Relaxed crystal structures

NaNiAsO4 (R-3), relaxed in r2SCAN+U+rVV10:
{"group": "R-3", "cell": {"a": 4.935, "c": 26.317}, "sites": [["Na", "6c", 0, 0, 0.287], ["Ni", "6c", 0, 0, 0.1643], ["As", "6c", 0, 0, 0.5666], ["O", "6c", 0, 0, 0.6294], ["O", "18f", 0.6669, 0.6766, 0.2126]]}

KNi2TiO3(AsO4) (R-3), relaxed in r2SCAN+U+rVV10:
{"group": "R-3", "cell": {"a": 5.003, "c": 42.223}, "sites": [["K", "6c", 0, 0, 0.1367], ["Ni", "6c", 0, 0, 0.0517], ["Ni", "6c", 0, 0, 0.3921], ["Ti", "6c", 0, 0, 0.3261], ["As", "6c", 0, 0, 0.762], ["O", "6c", 0, 0, 0.8015], ["O", "18f", 0.0175, 0.655, 0.0262], ["O", "18f", 0.3343, 0.0171, 0.0827]]}

KNi2TiO3(AsO4) (R-3), relaxed in r2SCAN+U:
{"group": "R-3", "cell": {"a": 5.019, "c": 42.429}, "sites": [["K", "6c", 0, 0, 0.1366], ["Ni", "6c", 0, 0, 0.0515], ["Ni", "6c", 0, 0, 0.3919], ["Ti", "6c", 0, 0, 0.326], ["As", "6c", 0, 0, 0.7617], ["O", "6c", 0, 0, 0.8011], ["O", "18f", 0.0174, 0.6542, 0.0261], ["O", "18f", 0.3353, 0.018, 0.0825]]}

RbNi2GeO3(AsO4) (R-3), relaxed in r2SCAN+U+rVV10:
{"group": "R-3", "cell": {"a": 4.956, "c": 43.319}, "sites": [["Rb", "6c", 0, 0, 0.137], ["Ni", "6c", 0, 0, 0.0487], ["Ni", "6c", 0, 0, 0.3909], ["Ge", "6c", 0, 0, 0.3287], ["As", "6c", 0, 0, 0.7591], ["O", "6c", 0, 0, 0.7978], ["O", "18f", 0.0181, 0.6488, 0.0242], ["O", "18f", 0.3308, 0.0174, 0.0801]]}

CsNi2GeO3(AsO4) (R-3), relaxed in r2SCAN+U+rVV10:
{"group": "R-3", "cell": {"a": 4.972, "c": 44.893}, "sites": [["Cs", "6c", 0, 0, 0.1368], ["Ni", "6c", 0, 0, 0.0469], ["Ni", "6c", 0, 0, 0.3888], ["Ge", "6c", 0, 0, 0.3288], ["As", "6c", 0, 0, 0.7554], ["O", "6c", 0, 0, 0.7928], ["O", "18f", 0.0181, 0.6485, 0.0233], ["O", "18f", 0.3312, 0.0179, 0.0771]]}

CsNi2SiO3(AsO4) (R-3), relaxed in r2SCAN+U+rVV10:
{"group": "R-3", "cell": {"a": 4.848, "c": 45.334}, "sites": [["Cs", "6c", 0, 0, 0.137], ["Ni", "6c", 0, 0, 0.0453], ["Ni", "6c", 0, 0, 0.3875], ["Si", "6c", 0, 0, 0.3301], ["As", "6c", 0, 0, 0.7547], ["O", "6c", 0, 0, 0.7917], ["O", "18f", 0.0104, 0.6347, 0.0216], ["O", "18f", 0.3245, 0.0123, 0.0764]]}

CsNi2SiO3(AsO4) (R-3), relaxed in HSE06:
{"group": "R-3", "cell": {"a": 4.853, "c": 46.451}, "sites": [["Cs", "6c", 0, 0, 0.1346], ["Ni", "6c", 0, 0, 0.0444], ["Ni", "6c", 0, 0, 0.3862], ["Si", "6c", 0, 0, 0.3304], ["As", "6c", 0, 0, 0.7528], ["O", "6c", 0, 0, 0.7888], ["O", "18f", 0.0109, 0.6342, 0.021], ["O", "18f", 0.327, 0.0138, 0.0746]]}

Cs2Ni5Al2O6(AsO4)2 (P-1), relaxed in r2SCAN+U+rVV10:
{"group": "P-1", "cell": {"a": 5.029, "b": 5.029, "c": 15.103, "alpha": 83.46, "beta": 93.08, "gamma": 120.49}, "sites": [["Cs", "2i", 0.6672, 0.8654, 0.4116], ["Ni", "1a", 0, 0, 0], ["Ni", "2i", 0.675, 0.9519, 0.1581], ["Ni", "2i", 0.0059, 0.6208, 0.1596], ["Al", "2i", 0.3377, 0.6616, 0], ["As", "2i", 0.3392, 0.2484, 0.2684], ["O", "2i", 0.3353, 0.2073, 0.3802], ["O", "2i", 0.351, 0.9557, 0.0705], ["O", "2i", -0.0202, 0.3284, 0.0706], ["O", "2i", 0.6563, 0.6336, 0.0676], ["O", "2i", 0.0135, 0.9369, 0.2334], ["O", "2i", 0.6616, 0.2576, 0.2344], ["O", "2i", 0.3417, 0.5847, 0.2345]]}

Cs2Ni5Al2V2O14 (P-1), relaxed in r2SCAN+U+rVV10:
{"group": "P-1", "cell": {"a": 5.044, "b": 5.043, "c": 15.081, "alpha": 83.46, "beta": 93.12, "gamma": 120.51}, "sites": [["Cs", "2i", 0.6673, 0.8666, 0.4082], ["Ni", "1a", 0, 0, 0], ["Ni", "2i", 0.6745, 0.9518, 0.1582], ["Ni", "2i", 0.0062, 0.6201, 0.16], ["Al", "2i", 0.3377, 0.6616, 0], ["V", "2i", 0.3391, 0.2484, 0.2676], ["O", "2i", 0.3351, 0.2068, 0.3802], ["O", "2i", 0.351, 0.9557, 0.0704], ["O", "2i", -0.02, 0.3285, 0.0706], ["O", "2i", 0.6566, 0.6339, 0.0676], ["O", "2i", 0.0092, 0.9336, 0.2323], ["O", "2i", 0.6652, 0.2567, 0.234], ["O", "2i", 0.3422, 0.5889, 0.234]]}

Cs2Ni5Co2O6(AsO4)2 (P-1), relaxed in r2SCAN+U+rVV10:
{"group": "P-1", "cell": {"a": 5.04, "b": 5.041, "c": 15.072, "alpha": 83.48, "beta": 93.22, "gamma": 120.67}, "sites": [["Cs", "2i", 0.6662, 0.8654, 0.4115], ["Ni", "1a", 0, 0, 0], ["Ni", "2i", 0.6711, 0.949, 0.158], ["Ni", "2i", 0.0026, 0.617, 0.1595], ["Co", "2i", 0.3374, 0.6622, 0], ["As", "2i", 0.3374, 0.2468, 0.2681], ["O", "2i", 0.3347, 0.2065, 0.3801], ["O", "2i", 0.3485, 0.9563, 0.0709], ["O", "2i", 0.9806, 0.3258, 0.071], ["O", "2i", 0.6645, 0.6405, 0.0706], ["O", "2i", 0.0114, 0.9352, 0.2328], ["O", "2i", 0.6587, 0.2547, 0.2343], ["O", "2i", 0.3386, 0.5819, 0.2344]]}

Cs2Ni5Mn2Al2O14 (P-1), relaxed in r2SCAN+U+rVV10:
{"group": "P-1", "cell": {"a": 5.021, "b": 5.02, "c": 15.008, "alpha": 83.45, "beta": 93.07, "gamma": 120.52}, "sites": [["Cs", "2i", 0.6671, 0.8671, 0.4073], ["Ni", "1a", 0, 0, 0], ["Ni", "2i", 0.6747, 0.9512, 0.1593], ["Ni", "2i", 0.0059, 0.62, 0.1612], ["Al", "2i", 0.3377, 0.6615, 0], ["Mn", "2i", 0.3389, 0.2478, 0.2695], ["O", "2i", 0.3353, 0.207, 0.3808], ["O", "2i", 0.3507, 0.955, 0.071], ["O", "2i", 0.9793, 0.3281, 0.0711], ["O", "2i", 0.6564, 0.6337, 0.068], ["O", "2i", 0.0121, 0.9361, 0.2333], ["O", "2i", 0.6616, 0.2566, 0.2344], ["O", "2i", 0.3413, 0.5851, 0.2345]]}

Cs2Li2Ni3Mn2O6(AsO4)2 (P-1), relaxed in r2SCAN+U+rVV10:
{"group": "P-1", "cell": {"a": 5.035, "b": 5.081, "c": 15.087, "alpha": 83.15, "beta": 93.82, "gamma": 120.51}, "sites": [["Cs", "2i", 0.6619, 0.8629, 0.4115], ["Ni", "1a", 0, 0, 0], ["Li", "2i", 0.6636, 0.9524, 0.1785], ["Ni", "2i", 0.0016, 0.6184, 0.1675], ["Mn", "2i", 0.3374, 0.6661, 0.0003], ["As", "2i", 0.3345, 0.2506, 0.2691], ["O", "2i", 0.3294, 0.2055, 0.3811], ["O", "2i", 0.351, 0.9632, 0.0682], ["O", "2i", -0.006, 0.3398, 0.0695], ["O", "2i", 0.6623, 0.63, 0.0664], ["O", "2i", 0.0164, 0.9461, 0.2299], ["O", "2i", 0.6569, 0.2656, 0.235], ["O", "2i", 0.3355, 0.5815, 0.2343]]}

Cs2Ni5Al2O6(AsO4)2 (P-1), relaxed in r2SCAN+U+rVV10:
{"group": "P-1", "cell": {"a": 5.028, "b": 5.04, "c": 14.883, "alpha": 83.48, "beta": 93.26, "gamma": 119.96}, "sites": [["Cs", "2i", 0.6662, 0.8625, 0.411], ["Ni", "1a", 0, 0, 0], ["Ni", "2i", 0.6677, 0.9501, 0.159], ["Al", "2i", 0.0023, 0.6159, 0.1533], ["Ni", "2i", 0.3458, 0.6603, 0.0002], ["As", "2i", 0.3339, 0.2458, 0.2657], ["O", "2i", 0.3331, 0.2074, 0.3792], ["O", "2i", 0.3185, 0.9364, 0.0824], ["O", "2i", -0.0218, 0.3221, 0.0828], ["O", "2i", 0.701, 0.6594, 0.0835], ["O", "2i", 0.022, 0.9179, 0.2329], ["O", "2i", 0.6739, 0.2839, 0.2334], ["O", "2i", 0.3079, 0.5695, 0.2333]]}

CsNi2SiO3(AsO4) (R-3), relaxed in r2SCAN+U+rVV10:
{"group": "R-3", "cell": {"a": 4.931, "c": 45.373}, "sites": [["Cs", "6c", 0, 0, 0.1381], ["Ni", "6c", 0, 0, 0.0524], ["Ni", "6c", 0, 0, 0.3968], ["As", "6c", 0, 0, 0.331], ["Si", "6c", 0, 0, 0.7573], ["O", "6c", 0, 0, 0.7922], ["O", "18f", 0.0105, 0.636, 0.0223], ["O", "18f", 0.3455, 0.0364, 0.0768]]}

TlNi2GeO3(AsO4) (R-3), relaxed in r2SCAN+U:
{"group": "R-3", "cell": {"a": 4.955, "c": 44.158}, "sites": [["Tl", "6c", 0, 0, 0.1356], ["Ni", "6c", 0, 0, 0.048], ["Ni", "6c", 0, 0, 0.3901], ["Ge", "6c", 0, 0, 0.3289], ["As", "6c", 0, 0, 0.7578], ["O", "6c", 0, 0, 0.7957], ["O", "18f", 0.018, 0.6483, 0.0238], ["O", "18f", 0.3303, 0.0177, 0.0789]]}

TlNi2GeO3(AsO4) (R-3), relaxed in r2SCAN+U+rVV10:
{"group": "R-3", "cell": {"a": 4.94, "c": 43.713}, "sites": [["Tl", "6c", 0, 0, 0.1363], ["Ni", "6c", 0, 0, 0.0484], ["Ni", "6c", 0, 0, 0.3905], ["Ge", "6c", 0, 0, 0.3288], ["As", "6c", 0, 0, 0.7585], ["O", "6c", 0, 0, 0.7968], ["O", "18f", 0.018, 0.6489, 0.0241], ["O", "18f", 0.3294, 0.0169, 0.0796]]}

TlNi2GeVO7 (R-3), relaxed in r2SCAN+U:
{"group": "R-3", "cell": {"a": 4.973, "c": 43.874}, "sites": [["Tl", "6c", 0, 0, 0.1342], ["Ni", "6c", 0, 0, 0.0483], ["Ni", "6c", 0, 0, 0.3903], ["Ge", "6c", 0, 0, 0.3288], ["V", "6c", 0, 0, 0.758], ["O", "6c", 0, 0, 0.7964], ["O", "18f", 0.0178, 0.6477, 0.024], ["O", "18f", 0.3269, 0.0136, 0.079]]}

TlNi2GeO3(AsO4) (P31c), relaxed in r2SCAN+U+rVV10:
{"group": "P31c", "cell": {"a": 5.081, "c": 13.665}, "sites": [["Tl", "2b", "1/3", "2/3", 0.247], ["Ni", "2b", "1/3", "2/3", 0.0049], ["Ni", "2b", "1/3", "2/3", 0.5103], ["Ge", "2a", 0, 0, 0.1219], ["As", "2a", 0, 0, 0.3835], ["O", "2a", 0, 0, 0.2573], ["O", "6c", 0.3311, -0.0027, 0.0903], ["O", "6c", 0.6799, -0.0005, 0.4182]]}

TlNi2GeO3(AsO4) (R-3), relaxed in r2SCAN+U+rVV10:
{"group": "R-3", "cell": {"a": 4.928, "c": 42.83}, "sites": [["Tl", "6c", 0, 0, 0.1393], ["Ni", "6c", 0, 0, 0.0495], ["Ni", "6c", 0, 0, 0.7251], ["Ge", "6c", 0, 0, 0.6621], ["As", "6c", 0, 0, 0.4273], ["O", "6c", 0, 0, 0.4662], ["O", "18f", 0.9822, 0.3511, 0.0246], ["O", "18f", 0.6721, 0.9839, 0.0814]]}

TlNi2GeO3(AsO4) (P-3), relaxed in r2SCAN+U+rVV10:
{"group": "P-3", "cell": {"a": 4.931, "c": 14.557}, "sites": [["Tl", "2d", "1/3", "2/3", 0.4125], ["Ni", "2c", 0, 0, 0.1478], ["Ni", "2d", "1/3", "2/3", 0.1701], ["Ge", "2d", "1/3", "2/3", 0.9859], ["As", "2d", "1/3", "2/3", 0.7232], ["O", "2d", "1/3", "2/3", 0.6078], ["O", "6g", 0.0177, 0.65, 0.0723], ["O", "6g", 0.3317, 0.013, 0.2401]]}
